Relaxed structures from a DFT study of these cases:
- an O vacancy with added NH near the interface of amorphous HfO2 on amorphous In2O3
- an O vacancy near the interface of amorphous HfO2 on amorphous In2O3

They can include metastable forms and reference structures, such as a clean host or a free molecule. Learned potentials proposed many of the starting structures, and made any amorphous part.

A periodic cell (HHf40In52NO157), relaxed in r2SCAN:
251
Lattice="11 0 0 0 11 0 0 0 26.2338" pbc="T T T"
O 10.885 9.492 0.013
Hf 7.717 8.132 0.225
Hf 5.542 5.507 0.317
O 9.525 7.161 0.287
O 5.831 9.476 0.262
O 10.97 4.569 0.408
O 3.854 6.468 0.53
In 9.831 0.227 0.648
O 1.058 0.847 0.561
In 1.781 5.696 0.618
O 7.729 0.859 0.748
O 2.708 3.684 0.993
O 2.783 9.699 1.111
In 5.72 0.355 1.39
In 0.749 2.907 1.402
In 4.297 8.306 1.417
O 3.776 1.288 1.596
O 6.46 7.201 1.629
O 8.656 9.343 1.675
O 9.888 1.99 1.895
In 10.719 8.338 1.903
In 7.917 2.889 2.038
O 5.565 4.625 2.093
O 1.516 7.281 2.084
In 2.111 0.169 2.448
O 6.094 2.033 2.632
In 4.181 3.09 2.694
O 1.007 4.784 2.878
O 8.247 4.77 2.967
O 0.185 10.208 3.055
O 5.601 10.192 3.232
O 1.356 1.975 3.282
In 7.465 9.218 3.337
In 6.489 5.955 3.439
O 4.243 7.526 3.399
In 10.135 5.348 3.592
In 2.349 6.472 3.798
O 10.056 7.47 3.75
In 10.268 1.461 3.922
O 8.231 2.053 4.103
O 3.494 4.538 4.167
O 7.17 7.592 4.476
O 2.66 10.592 4.499
In 6.323 0.987 4.574
In 1.57 3.631 4.646
O 4.337 2.03 4.651
O 10.427 3.451 4.765
In 4.211 9.079 4.844
O 7.882 10.479 4.928
In 0.773 9.613 5.027
O 2.223 8.079 5.282
O 6.403 5.033 5.408
In 8.283 3.603 5.548
O 9.214 5.508 5.648
O 1.278 5.612 5.561
In 8.962 7.539 5.635
O 10.693 0.494 5.691
In 4.779 3.748 5.821
In 3.183 0.9 6.137
O 6.668 2.412 6.237
O 5.072 10.716 6.162
O 1.815 2.58 6.426
O 10.355 8.923 6.463
O 4.603 7.943 6.627
In 8.969 10.566 6.663
In 10.753 4.963 6.984
In 2.611 6.763 6.997
In 6.014 6.376 7.136
O 4.167 5.232 7.24
O 7.588 7.923 7.153
O 9.618 3.144 7.438
In 0.309 1.623 7.526
O 4.189 2.371 7.474
O 1.871 10.931 7.613
In 5.985 1.408 7.906
In 5.699 9.378 7.855
O 1.542 5.04 8.134
O 7.384 10.798 8.073
O 10.048 6.455 8.286
O 10.099 0.145 8.387
In 2.953 3.647 8.557
O 7.267 5.172 8.597
O 1.645 7.72 8.554
In 0.377 9.334 8.562
O 4.693 10.994 9.035
In 8.256 7.21 9.066
O 5.967 7.696 9.067
O 1.481 2.201 9.354
In 8.681 3.542 9.363
In 2.658 0.404 9.617
O 6.61 2.425 9.627
In 0.659 6.089 9.698
O 9.568 8.884 9.667
In 8.62 10.839 9.989
O 10.407 4.403 10.054
O 4.022 4.229 10.198
In 6.017 4.521 10.185
O 1.317 10.053 10.424
O 9.307 1.846 10.636
O 6.671 10.077 10.85
In 5.569 0.883 10.907
O 3.56 7.559 11.028
In 0.35 2.882 11.102
In 5.642 8.091 11.105
O 7.905 7.364 11.161
O 3.591 1.238 11.353
O 7.782 4.306 11.366
O 1.636 4.71 11.527
O 0.486 7.168 11.45
O 5.692 5.993 11.658
In 9.696 8.277 11.785
In 2.025 8.668 11.8
In 3.611 5.525 11.907
O 9.059 10.303 12.03
O 6.737 1.245 12.542
In 8.303 2.632 12.467
In 7.552 5.97 12.744
O 0.956 1.566 12.758
O 10.243 3.662 12.914
In 0.192 5.511 12.923
In 3.045 2.335 13.083
O 4.502 3.792 13.182
O 5.877 8.691 13.154
In 7.225 10.29 13.195
O 0.226 9.015 13.282
O 9.451 6.79 13.377
In 10.483 10.955 13.361
O 3.191 9.226 13.459
H 2.658 7.031 13.77
N 3.484 6.422 13.862
O 9.279 1.543 14.035
O 1.655 3.864 14.221
O 7.294 3.488 14.275
O 6.412 6.054 14.537
O 3.675 1.067 14.634
Hf 0.15 2.624 14.606
O 8.796 9.343 14.614
Hf 4.575 8.154 14.655
O 0.643 6.306 14.835
In 2.267 10.458 14.805
Hf 5.478 4.179 14.879
Hf 10.44 8.008 15.104
O 6.914 0.321 15.156
O 0.511 0.52 15.165
Hf 2.4 5.473 15.524
Hf 7.997 2.129 15.667
O 9.73 3.568 15.708
O 1.253 8.776 15.662
O 6.286 8.457 15.788
O 3.623 3.883 15.945
O 3.891 9.731 16.042
Hf 4.95 0.595 16.203
O 9.104 6.459 16.2
O 5.941 2.54 16.304
O 3.431 7.127 16.348
Hf 7.105 6.805 16.481
Hf 8.076 9.976 16.461
O 9.177 0.733 16.612
O 0.962 2.434 16.603
O 5.764 5.254 16.751
O 10.012 9.176 16.858
Hf 9.396 4.716 17.296
Hf 2.313 8.478 17.342
Hf 0.139 0.778 17.408
O 1.767 5.039 17.408
O 8.088 3.174 17.522
O 6.274 10.688 17.493
O 3.683 1.131 17.64
Hf 2.608 3.115 17.67
O 7.794 8.31 17.788
O 1.514 10.376 17.855
Hf 6.302 3.922 18.078
O 0.706 7.453 18.12
O 7.67 5.572 18.299
O 4.437 3.399 18.579
O 10.625 4.44 18.792
Hf 9.965 8.58 18.834
O 8.529 10.309 18.818
O 10.099 1.541 19.041
O 1.518 1.647 18.96
Hf 6.6 9.633 19.127
O 3.178 9.007 19.178
Hf 2.94 0.112 19.371
Hf 1.236 5.805 19.373
O 5.837 7.803 19.385
O 3.175 6.233 19.609
O 2.152 3.862 19.652
O 9.075 7.173 19.915
O 4.973 10.665 19.926
Hf 0.251 2.91 20.138
O 6.148 4.44 20.132
Hf 7.156 6.381 20.239
O 10.54 9.883 20.254
Hf 8.965 0.559 20.421
Hf 4.107 3.633 20.546
Hf 4.038 7.657 20.523
O 7.22 1.769 20.58
O 0.515 7.406 20.637
O 3.687 1.664 20.789
O 7.213 10.212 21.055
O 0.306 4.887 21.189
O 1.957 10.714 21.216
O 9.598 2.455 21.344
O 8.45 5.105 21.305
Hf 5.644 0.737 21.537
O 5.489 6.639 21.535
Hf 0.869 9.069 21.742
Hf 7.467 3.455 21.836
Hf 9.922 6.502 21.845
O 1.107 2.437 21.993
O 3.217 4.694 21.994
O 7.816 7.566 22.001
O 2.797 8.032 22.065
O 5.392 2.809 22.165
O 9.345 0.09 22.371
O 10.027 8.497 22.645
O 4.275 10.895 22.734
Hf 2.496 1.037 22.818
Hf 8.061 9.531 22.888
Hf 1.338 4.419 23.026
O 6.479 4.754 23.205
O 0.662 6.432 23.209
Hf 10.25 1.75 23.287
Hf 6.512 6.775 23.395
O 6.802 0.289 23.512
O 8.233 2.744 23.517
Hf 4.458 4.375 23.627
O 6.173 8.805 23.647
O 0.836 0.56 23.823
O 3.006 2.799 23.817
O 1.166 9.005 23.835
O 9.219 6.257 23.903
O 10.774 3.619 24.007
O 4.592 6.406 24.017
Hf 2.637 7.281 24.034
O 2.515 5.203 24.507
Hf 5.043 10.281 24.545
Hf 10.479 7.849 24.697
O 8.588 8.991 24.804
O 3.157 0.418 24.867
O 3.53 8.897 24.927
O 9.377 1.08 25.021
Hf 7.45 1.737 25.104
In 9.4 4.705 25.307
O 6.917 6.531 25.433
O 4.982 3.873 25.526
Hf 1.785 10.092 25.549
O 5.496 1.118 25.575
O 1.272 7.332 25.614
In 3.545 2.237 25.879
O 7.854 3.556 26.172

A periodic cell (HHf40In52NO157, charge +2), relaxed in r2SCAN:
251
Lattice="11 0 0 0 11 0 0 0 26.2338" pbc="T T T"
Hf 7.731 8.128 0.218
Hf 5.562 5.488 0.303
O 9.538 7.164 0.292
O 5.839 9.471 0.258
O 10.971 4.569 0.382
O 3.871 6.451 0.51
O 1.057 0.839 0.559
In 1.792 5.682 0.582
In 9.837 0.222 0.66
O 7.724 0.871 0.756
O 2.703 3.678 0.984
O 2.784 9.685 1.113
In 5.712 0.348 1.387
In 0.74 2.907 1.387
In 4.3 8.292 1.387
O 3.769 1.28 1.582
O 6.47 7.189 1.606
O 8.661 9.358 1.657
O 9.889 2 1.896
In 10.73 8.332 1.881
In 7.903 2.864 2.019
O 5.562 4.621 2.083
O 1.521 7.255 2.062
In 2.107 0.168 2.441
O 6.075 2.029 2.637
In 4.173 3.085 2.672
O 0.953 4.759 2.868
O 0.179 10.204 3.029
O 8.176 4.698 3.123
O 5.597 10.182 3.232
O 1.339 1.97 3.285
In 7.488 9.238 3.328
In 6.354 6.028 3.438
O 4.281 7.484 3.39
In 10.108 5.388 3.571
O 10.047 7.503 3.749
In 2.35 6.455 3.767
In 10.269 1.483 3.935
O 8.226 1.993 4.068
O 3.473 4.54 4.134
O 7.161 7.615 4.465
O 2.645 10.583 4.5
In 6.296 0.974 4.569
O 4.3 2.029 4.637
In 1.561 3.623 4.62
O 10.404 3.471 4.838
In 4.208 9.077 4.82
In 0.742 9.588 4.986
O 7.851 10.466 4.952
O 2.213 8.072 5.238
In 8.143 3.708 5.298
O 6.308 5.091 5.392
O 1.265 5.615 5.524
O 9.155 5.534 5.609
O 10.709 0.496 5.695
In 8.921 7.559 5.656
In 4.734 3.748 5.801
In 3.168 0.9 6.127
O 6.651 2.467 6.182
O 5.061 10.73 6.158
O 1.821 2.612 6.436
O 10.335 8.932 6.466
O 4.56 7.962 6.63
In 8.97 10.607 6.65
In 10.712 4.881 6.852
In 2.559 6.771 6.953
In 5.948 6.391 7.133
O 4.1 5.24 7.217
O 7.51 7.952 7.163
In 0.305 1.644 7.534
O 4.187 2.374 7.468
O 9.699 3.133 7.566
O 1.869 10.964 7.644
In 5.688 9.409 7.833
In 6.01 1.464 7.883
O 1.457 5.048 8.109
O 7.383 10.835 8.069
O 9.901 6.362 8.185
O 10.097 0.147 8.397
In 2.907 3.673 8.479
O 1.607 7.747 8.53
In 0.384 9.4 8.531
O 7.223 5.221 8.608
O 4.702 0.03 9.046
In 8.189 7.235 9.054
O 5.886 7.743 9.102
O 1.474 2.232 9.373
In 8.746 3.646 9.387
In 0.489 6.178 9.535
In 2.676 0.455 9.625
O 6.611 2.453 9.629
O 9.568 8.851 9.66
In 8.621 10.863 9.967
O 4.016 4.255 10.113
In 6.015 4.526 10.176
O 10.402 4.537 10.304
O 1.337 10.073 10.422
O 9.321 1.887 10.635
In 5.576 0.915 10.881
O 6.7 10.114 10.874
In 0.347 2.846 11.118
In 5.685 8.096 11.14
O 7.837 7.351 11.183
O 3.558 7.517 11.292
O 3.6 1.269 11.387
O 7.774 4.331 11.35
O 0.445 7.11 11.374
O 5.65 5.979 11.742
In 1.911 8.618 11.744
O 1.72 4.53 11.762
In 3.577 5.462 11.796
In 9.641 8.26 11.766
O 9.071 10.311 12.009
O 6.693 1.333 12.547
In 8.295 2.662 12.456
O 0.935 1.521 12.763
In 0.086 5.478 12.792
In 7.554 5.902 12.796
O 10.225 3.61 12.96
In 3.007 2.379 13.083
O 5.776 8.911 13.148
O 0.208 8.963 13.224
In 7.268 10.41 13.186
O 4.3 4.024 13.286
In 10.525 10.934 13.305
O 9.43 6.792 13.367
O 2.956 8.927 13.657
O 9.218 1.506 14.013
H 2.31 8.389 14.182
O 1.621 3.691 14.314
O 7.214 3.666 14.27
O 3.709 1.04 14.597
Hf 0.07 2.524 14.648
O 6.515 6.276 14.594
O 8.836 9.346 14.632
O 0.7 6.32 14.65
Hf 4.861 8.196 14.745
N 3.87 6.332 14.85
Hf 5.352 4.394 14.978
In 2.314 10.542 15.012
Hf 10.452 7.995 15.073
O 0.468 0.439 15.153
O 6.923 0.361 15.151
Hf 2.221 5.237 15.501
Hf 7.955 2.228 15.621
O 1.318 8.696 15.615
O 9.708 3.589 15.687
O 6.433 8.551 15.894
O 3.595 3.766 16.029
O 4.003 9.698 16.023
Hf 5.022 0.666 16.21
O 9.234 6.486 16.234
O 3.47 6.972 16.218
O 5.933 2.597 16.297
Hf 7.242 6.831 16.544
Hf 8.137 10.049 16.48
O 9.166 0.832 16.586
O 0.905 2.325 16.647
O 5.793 5.346 16.812
O 10.12 9.333 16.875
Hf 9.441 4.691 17.329
Hf 2.328 8.419 17.348
Hf 0.081 0.667 17.449
O 1.647 4.968 17.379
O 8.083 3.192 17.512
O 6.308 10.736 17.504
O 3.691 1.11 17.63
Hf 2.598 3.008 17.708
O 1.632 10.317 17.723
O 7.934 8.336 17.806
Hf 6.31 3.945 18.095
O 0.729 7.438 18.093
O 7.742 5.584 18.296
O 4.451 3.38 18.581
O 10.613 4.404 18.845
Hf 9.981 8.574 18.824
O 8.55 10.35 18.807
O 1.517 1.542 18.992
O 10.097 1.535 19.047
O 3.215 8.971 19.133
Hf 6.628 9.639 19.128
O 5.883 7.791 19.333
Hf 2.976 0.064 19.383
Hf 1.24 5.765 19.388
O 3.177 6.238 19.512
O 2.16 3.819 19.635
O 9.097 7.182 19.933
O 4.995 10.624 19.934
O 6.172 4.438 20.125
Hf 0.266 2.865 20.157
O 10.599 9.877 20.202
Hf 7.19 6.382 20.258
Hf 8.96 0.571 20.434
Hf 4.064 7.62 20.493
O 7.229 1.764 20.584
Hf 4.137 3.593 20.55
O 0.54 7.374 20.613
O 3.716 1.629 20.772
O 7.24 10.199 21.044
O 0.34 4.859 21.193
O 1.997 10.672 21.21
O 8.479 5.088 21.297
O 9.608 2.442 21.359
O 5.509 6.642 21.509
Hf 5.665 0.718 21.554
Hf 0.897 9.037 21.727
Hf 7.489 3.448 21.845
Hf 9.948 6.48 21.849
O 1.126 2.402 21.992
O 3.239 4.685 21.965
O 7.829 7.548 22.005
O 2.821 8.001 22.027
O 5.407 2.795 22.162
O 9.37 0.067 22.363
O 10.049 8.48 22.624
O 4.286 10.88 22.734
Hf 2.507 1.01 22.825
Hf 8.083 9.515 22.886
Hf 1.363 4.393 23.025
O 6.488 4.754 23.182
O 0.69 6.419 23.194
Hf 10.262 1.724 23.304
Hf 6.517 6.775 23.401
O 6.816 0.29 23.493
O 8.251 2.756 23.535
Hf 4.472 4.364 23.617
O 6.188 8.804 23.637
O 0.847 0.538 23.831
O 3.013 2.789 23.798
O 1.192 8.991 23.812
O 9.248 6.243 23.899
O 10.798 3.595 23.999
O 4.602 6.398 23.993
Hf 2.651 7.271 24.016
O 2.535 5.192 24.497
Hf 5.051 10.267 24.547
Hf 10.495 7.839 24.69
O 8.604 8.973 24.79
O 3.164 0.407 24.863
O 3.544 8.883 24.924
O 9.374 1.061 25.024
Hf 7.45 1.73 25.105
In 9.405 4.674 25.279
O 6.935 6.522 25.42
O 4.992 3.856 25.51
Hf 1.791 10.078 25.544
O 5.501 1.106 25.567
O 1.289 7.332 25.6
In 3.544 2.229 25.868
O 7.846 3.563 26.176
O 10.892 9.486 26.229

A periodic cell (HHf40In52NO157, charge +2), relaxed in r2SCAN:
251
Lattice="11 0 0 0 11 0 0 0 26.2338" pbc="T T T"
Hf 7.724 8.126 0.205
Hf 5.593 5.468 0.303
O 9.529 7.161 0.276
O 5.824 9.469 0.264
O 10.956 4.571 0.391
In 1.799 5.665 0.528
O 3.891 6.42 0.506
O 1.036 0.839 0.569
In 9.818 0.227 0.661
O 7.706 0.886 0.758
O 2.689 3.67 0.986
O 2.761 9.681 1.112
In 4.275 8.281 1.343
In 5.697 0.349 1.39
In 0.723 2.905 1.396
O 3.754 1.277 1.589
O 6.488 7.168 1.589
O 8.659 9.371 1.633
O 9.87 2 1.915
In 10.739 8.325 1.858
In 7.887 2.874 2.027
O 1.519 7.221 2.03
O 5.58 4.603 2.087
In 2.093 0.162 2.444
O 6.071 2.019 2.649
In 4.178 3.08 2.67
O 0.947 4.731 2.876
O 0.187 10.171 3.033
O 8.169 4.707 3.147
O 5.591 10.195 3.238
O 1.315 1.955 3.296
In 7.482 9.264 3.294
In 6.307 6.052 3.433
O 4.295 7.476 3.357
In 10.111 5.378 3.562
In 2.364 6.44 3.729
O 10.018 7.483 3.697
In 10.249 1.492 3.959
O 8.216 2.018 4.088
O 3.483 4.54 4.121
O 7.112 7.654 4.442
O 2.652 10.586 4.503
In 6.304 0.977 4.588
O 4.303 2.035 4.641
In 1.577 3.608 4.612
In 4.23 9.076 4.797
O 10.401 3.481 4.876
O 7.885 10.468 4.93
In 0.759 9.587 4.993
O 2.236 8.063 5.192
In 8.12 3.755 5.286
O 6.309 5.112 5.386
O 1.286 5.615 5.502
O 9.177 5.568 5.646
In 8.89 7.589 5.568
O 10.707 0.489 5.705
In 4.747 3.745 5.803
In 3.186 0.898 6.129
O 5.076 10.722 6.138
O 6.656 2.485 6.203
O 1.829 2.614 6.434
O 10.336 8.896 6.449
O 4.576 7.96 6.621
In 8.976 10.576 6.656
In 10.76 4.862 6.815
In 2.596 6.764 6.897
O 7.551 7.95 7.145
O 4.106 5.236 7.193
In 5.957 6.387 7.16
In 0.314 1.642 7.542
O 4.195 2.363 7.473
O 1.875 10.963 7.634
O 9.794 3.167 7.654
In 5.684 9.421 7.832
In 6.034 1.489 7.924
O 1.476 5.06 8.101
O 7.393 10.838 8.068
O 10.102 0.138 8.4
O 9.8 6.036 8.429
O 1.579 7.753 8.418
In 2.92 3.672 8.48
In 0.429 9.443 8.535
O 7.194 5.221 8.601
In 8.187 7.282 9.05
O 4.699 10.994 9.029
O 5.924 7.748 9.089
O 1.493 2.218 9.363
In 8.992 4.015 9.402
In 0.579 6.249 9.524
In 2.703 0.451 9.62
O 9.645 8.809 9.634
O 6.51 2.369 9.729
In 8.631 10.9 9.972
O 4.047 4.329 10.062
In 6.068 4.427 10.178
O 1.4 10.037 10.411
O 10.658 4.619 10.544
O 9.388 1.937 10.609
O 6.711 10.066 10.848
In 5.546 0.841 10.914
In 0.386 2.726 11.14
In 5.726 8.044 11.143
O 7.933 7.36 11.177
O 7.9 4.34 11.294
O 3.609 7.469 11.313
O 3.587 1.288 11.382
O 0.625 7.11 11.403
O 5.745 5.918 11.726
In 9.766 8.249 11.743
In 3.653 5.437 11.803
In 2.034 8.683 11.839
O 1.916 4.244 11.913
O 9.102 10.289 11.978
In 8.319 2.621 12.416
O 6.754 1.254 12.514
In 0.173 5.382 12.67
In 7.664 5.92 12.747
O 0.951 1.485 12.831
O 10.235 3.576 12.998
In 2.978 2.467 13.052
O 5.931 8.742 13.152
O 0.227 8.997 13.238
In 7.283 10.344 13.169
O 4.339 4.053 13.34
In 10.49 10.938 13.343
O 9.565 6.755 13.354
O 3.17 9.24 13.49
O 9.214 1.484 14.029
O 7.198 3.463 14.203
H 1.554 7.237 14.326
O 1.538 3.788 14.419
O 0.962 6.474 14.47
O 3.657 1.128 14.616
O 6.795 6.008 14.626
O 8.814 9.34 14.625
Hf 0.054 2.532 14.687
Hf 4.667 8.365 14.665
N 3.974 6.399 14.843
In 2.261 10.527 14.812
Hf 5.486 4.336 14.958
Hf 10.371 8.06 15.109
O 6.875 0.325 15.151
O 0.449 0.442 15.207
Hf 7.944 2.18 15.639
Hf 2.41 5.186 15.557
O 1.26 8.725 15.611
O 9.662 3.584 15.699
O 6.323 8.491 15.829
O 3.643 3.73 16.052
O 3.882 9.775 16.061
Hf 4.944 0.692 16.2
O 9.28 6.521 16.241
O 3.478 7.04 16.187
O 5.938 2.589 16.317
Hf 7.184 6.826 16.492
Hf 8.059 10.043 16.491
O 9.133 0.794 16.604
O 0.877 2.349 16.687
O 5.759 5.338 16.809
O 10.065 9.319 16.863
Hf 9.408 4.708 17.329
Hf 2.306 8.489 17.314
O 1.698 4.988 17.38
Hf 0.063 0.675 17.454
O 8.063 3.193 17.528
O 6.246 10.715 17.495
O 3.659 1.119 17.665
Hf 2.576 2.988 17.752
O 7.88 8.339 17.773
O 1.549 10.312 17.821
Hf 6.292 3.95 18.101
O 0.729 7.451 18.089
O 7.716 5.596 18.281
O 4.434 3.384 18.599
O 10.615 4.423 18.82
Hf 9.963 8.574 18.813
O 8.509 10.347 18.804
O 1.494 1.557 19.017
O 10.069 1.544 19.052
O 3.212 8.97 19.126
Hf 6.588 9.645 19.129
O 5.862 7.796 19.342
Hf 2.946 0.063 19.404
Hf 1.233 5.786 19.377
O 2.136 3.825 19.649
O 3.176 6.209 19.55
O 9.078 7.186 19.918
O 4.967 10.635 19.95
O 6.159 4.448 20.131
Hf 0.234 2.883 20.16
Hf 7.171 6.389 20.245
O 10.553 9.876 20.208
Hf 8.935 0.572 20.431
Hf 4.045 7.625 20.489
O 7.205 1.773 20.588
Hf 4.117 3.612 20.561
O 0.521 7.382 20.607
O 3.69 1.644 20.79
O 7.214 10.211 21.049
O 0.313 4.87 21.191
O 1.965 10.683 21.22
O 8.46 5.098 21.294
O 9.579 2.454 21.363
O 5.492 6.643 21.505
Hf 5.641 0.732 21.559
Hf 0.869 9.044 21.721
Hf 7.471 3.459 21.845
Hf 9.93 6.486 21.841
O 1.097 2.413 21.997
O 3.213 4.693 21.982
O 7.811 7.558 21.997
O 2.802 8.019 22.021
O 5.387 2.81 22.169
O 9.349 0.08 22.366
O 10.03 8.486 22.62
O 4.264 10.889 22.74
Hf 2.484 1.023 22.829
Hf 8.065 9.523 22.881
Hf 1.34 4.402 23.024
O 6.47 4.763 23.189
O 0.682 6.433 23.185
Hf 10.24 1.738 23.306
Hf 6.489 6.786 23.383
O 6.796 0.303 23.503
O 8.23 2.771 23.542
Hf 4.455 4.37 23.623
O 6.172 8.814 23.638
O 0.825 0.555 23.842
O 2.992 2.796 23.805
O 1.177 9.007 23.804
O 9.246 6.248 23.891
O 10.778 3.608 24.005
O 4.574 6.407 23.974
Hf 2.635 7.283 24
O 2.508 5.2 24.511
Hf 5.035 10.277 24.545
Hf 10.482 7.846 24.678
O 8.594 8.982 24.783
O 3.146 0.41 24.868
O 3.531 8.884 24.93
O 9.353 1.08 25.032
Hf 7.428 1.743 25.108
In 9.389 4.69 25.286
O 6.925 6.529 25.398
O 4.98 3.851 25.511
Hf 1.771 10.081 25.541
O 5.482 1.108 25.574
O 1.28 7.348 25.591
In 3.527 2.228 25.871
O 7.814 3.594 26.189
O 10.875 9.491 26.222

A periodic cell (HHf40In52NO157, charge +3, net moment 1 μB), relaxed in r2SCAN:
251
Lattice="11 0 0 0 11 0 0 0 26.2338" pbc="T T T"
O 10.875 9.458 0.011
Hf 7.718 8.111 0.197
Hf 5.587 5.444 0.322
O 9.524 7.144 0.306
O 5.843 9.46 0.268
O 10.967 4.528 0.445
In 1.841 5.588 0.469
In 9.791 0.182 0.63
O 1.059 0.767 0.564
O 3.888 6.398 0.571
O 7.717 0.865 0.74
O 2.698 3.617 0.986
O 2.702 9.54 1.189
In 0.739 2.789 1.273
In 5.737 0.331 1.392
In 4.359 8.271 1.375
O 3.779 1.223 1.589
O 6.485 7.178 1.638
O 8.635 9.352 1.662
O 9.886 1.946 1.882
In 10.653 8.344 1.885
In 7.921 2.864 2.046
O 5.594 4.57 2.104
O 1.456 7.149 2.074
In 2.117 0.133 2.455
O 6.105 1.994 2.658
In 4.191 3.034 2.686
O 1.063 5.027 2.876
O 8.227 4.709 3.109
O 0.196 10.171 3.056
O 1.368 2.021 3.223
O 5.587 10.167 3.243
In 7.449 9.193 3.321
In 6.447 5.95 3.446
O 4.27 7.513 3.392
In 10.128 5.381 3.596
O 10.027 7.489 3.738
In 2.459 6.457 3.842
In 10.297 1.464 3.911
O 8.263 2.015 4.119
O 3.516 4.512 4.151
O 7.132 7.585 4.491
O 2.643 10.582 4.511
In 6.332 0.963 4.586
In 1.604 3.631 4.621
O 4.325 2.01 4.652
O 10.476 3.495 4.687
In 4.231 9.088 4.839
O 7.863 10.427 4.94
In 0.759 9.579 5.029
O 2.237 8.066 5.272
O 6.398 5.035 5.417
In 8.257 3.649 5.46
O 1.33 5.586 5.588
In 8.915 7.546 5.617
O 10.695 0.471 5.68
O 9.265 5.525 5.709
In 4.792 3.72 5.821
In 3.168 0.89 6.135
O 6.669 2.42 6.224
O 5.067 10.71 6.178
O 1.79 2.578 6.413
O 10.343 8.88 6.488
O 4.599 7.933 6.638
In 8.965 10.559 6.655
In 10.812 4.882 6.968
In 2.628 6.759 7
In 6.003 6.357 7.142
O 4.165 5.21 7.239
O 7.599 7.851 7.207
O 9.624 3.123 7.405
In 0.3 1.602 7.52
O 4.176 2.346 7.471
O 1.855 10.93 7.632
In 5.98 1.389 7.883
In 5.671 9.37 7.883
O 7.376 10.778 8.073
O 1.553 5.03 8.154
O 10.085 0.127 8.391
In 2.974 3.638 8.549
O 10.01 6.22 8.501
O 1.594 7.7 8.538
O 7.219 5.186 8.627
In 0.36 9.346 8.576
O 4.685 10.987 9.039
O 5.919 7.703 9.123
In 8.171 7.194 9.153
In 8.604 3.525 9.29
O 1.456 2.222 9.357
In 2.647 0.413 9.613
O 6.586 2.431 9.604
O 9.536 8.834 9.664
In 0.825 6.075 9.774
O 10.322 4.504 9.968
In 8.603 10.825 9.975
O 3.981 4.271 10.214
In 5.976 4.532 10.229
O 1.303 10.059 10.429
O 9.316 1.892 10.589
In 5.566 0.876 10.892
O 6.673 10.072 10.872
In 0.306 2.902 11.062
O 7.834 7.373 11.247
O 3.508 7.528 11.168
In 5.626 8.086 11.172
O 7.777 4.33 11.317
O 3.583 1.189 11.353
O 0.407 7.179 11.447
O 1.591 4.769 11.478
O 5.666 5.989 11.753
In 9.632 8.29 11.817
In 1.919 8.643 11.791
In 3.581 5.507 11.98
O 9.052 10.342 12.017
In 8.278 2.663 12.426
O 6.719 1.289 12.527
O 0.95 1.612 12.719
O 10.229 3.695 12.82
In 7.579 5.89 12.808
In 0.162 5.541 12.941
In 3.033 2.298 13.061
O 4.473 3.766 13.136
O 5.68 8.889 13.182
In 7.216 10.346 13.203
In 10.511 0 13.31
O 0.188 9.036 13.258
O 9.439 6.801 13.416
O 2.905 8.843 13.711
O 9.271 1.6 13.989
N 3.899 6.107 14.111
O 7.26 3.68 14.213
O 1.613 3.908 14.185
H 2.217 8.371 14.247
O 3.694 1.028 14.581
Hf 0.13 2.642 14.595
O 6.497 6.258 14.595
O 8.779 9.368 14.622
O 0.746 6.434 14.737
Hf 4.768 8.036 14.771
Hf 5.377 4.347 14.873
In 2.305 10.541 15.023
O 6.929 0.387 15.141
O 0.497 0.547 15.119
Hf 10.418 8.055 15.109
Hf 2.38 5.44 15.516
Hf 7.973 2.245 15.595
O 9.728 3.659 15.636
O 1.242 8.807 15.661
O 3.597 3.83 15.947
O 6.366 8.524 15.887
O 3.997 9.738 16.017
Hf 5.006 0.637 16.194
O 5.938 2.622 16.242
O 9.211 6.522 16.243
O 3.348 7.16 16.25
Hf 7.208 6.846 16.54
Hf 8.102 10.077 16.476
O 9.163 0.85 16.568
O 0.922 2.432 16.591
O 5.758 5.351 16.756
O 10.059 9.332 16.863
Hf 9.44 4.729 17.299
Hf 0.099 0.77 17.407
O 1.738 5.035 17.381
Hf 2.271 8.459 17.381
O 8.088 3.229 17.466
O 6.3 10.753 17.5
O 3.697 1.156 17.61
Hf 2.601 3.095 17.669
O 1.591 10.41 17.741
O 7.889 8.36 17.817
Hf 6.295 3.969 18.042
O 0.669 7.465 18.123
O 7.711 5.599 18.284
O 4.437 3.432 18.556
O 10.634 4.431 18.807
Hf 9.927 8.606 18.815
O 8.528 10.379 18.806
O 1.516 1.634 18.946
O 10.099 1.553 19.042
Hf 6.609 9.659 19.128
O 3.166 9.019 19.161
Hf 2.957 0.123 19.353
Hf 1.232 5.802 19.39
O 5.864 7.814 19.351
O 2.159 3.865 19.645
O 3.167 6.27 19.553
O 9.093 7.184 19.93
O 4.976 10.655 19.923
Hf 0.262 2.901 20.143
O 6.166 4.447 20.106
Hf 7.175 6.388 20.244
O 10.551 9.879 20.231
Hf 8.964 0.579 20.431
Hf 4.123 3.636 20.53
Hf 4.053 7.668 20.497
O 7.225 1.769 20.594
O 0.548 7.384 20.659
O 3.713 1.666 20.757
O 7.221 10.206 21.052
O 0.315 4.874 21.198
O 1.969 10.715 21.197
O 8.463 5.104 21.3
O 9.606 2.455 21.356
Hf 5.644 0.743 21.534
O 5.495 6.648 21.511
Hf 0.878 9.068 21.728
Hf 7.481 3.459 21.838
Hf 9.936 6.496 21.847
O 1.119 2.426 21.994
O 3.224 4.688 21.992
O 7.825 7.554 22.014
O 2.821 8.042 22.049
O 5.397 2.816 22.16
O 9.352 0.082 22.373
O 10.044 8.487 22.645
O 4.278 10.899 22.738
Hf 2.486 1.015 22.82
Hf 8.075 9.522 22.885
Hf 1.349 4.398 23.02
O 6.483 4.755 23.198
O 0.689 6.418 23.219
Hf 10.257 1.737 23.291
Hf 6.489 6.777 23.384
O 6.81 0.295 23.514
O 8.248 2.774 23.537
Hf 4.474 4.348 23.613
O 6.183 8.805 23.652
O 0.831 0.54 23.817
O 3.022 2.771 23.814
O 1.187 8.986 23.831
O 9.256 6.236 23.919
O 10.809 3.594 24.035
O 4.575 6.389 23.986
Hf 2.649 7.273 24.002
O 2.514 5.18 24.53
Hf 5.045 10.273 24.533
Hf 10.493 7.824 24.691
O 8.606 8.976 24.801
O 3.147 0.366 24.889
O 9.372 1.086 25.027
O 3.551 8.859 24.957
Hf 7.443 1.737 25.093
In 9.405 4.665 25.299
O 6.905 6.523 25.422
O 4.99 3.842 25.518
O 5.494 1.098 25.574
O 1.3 7.331 25.632
Hf 1.795 10.02 25.567
In 3.572 2.193 25.861
O 7.832 3.577 26.203
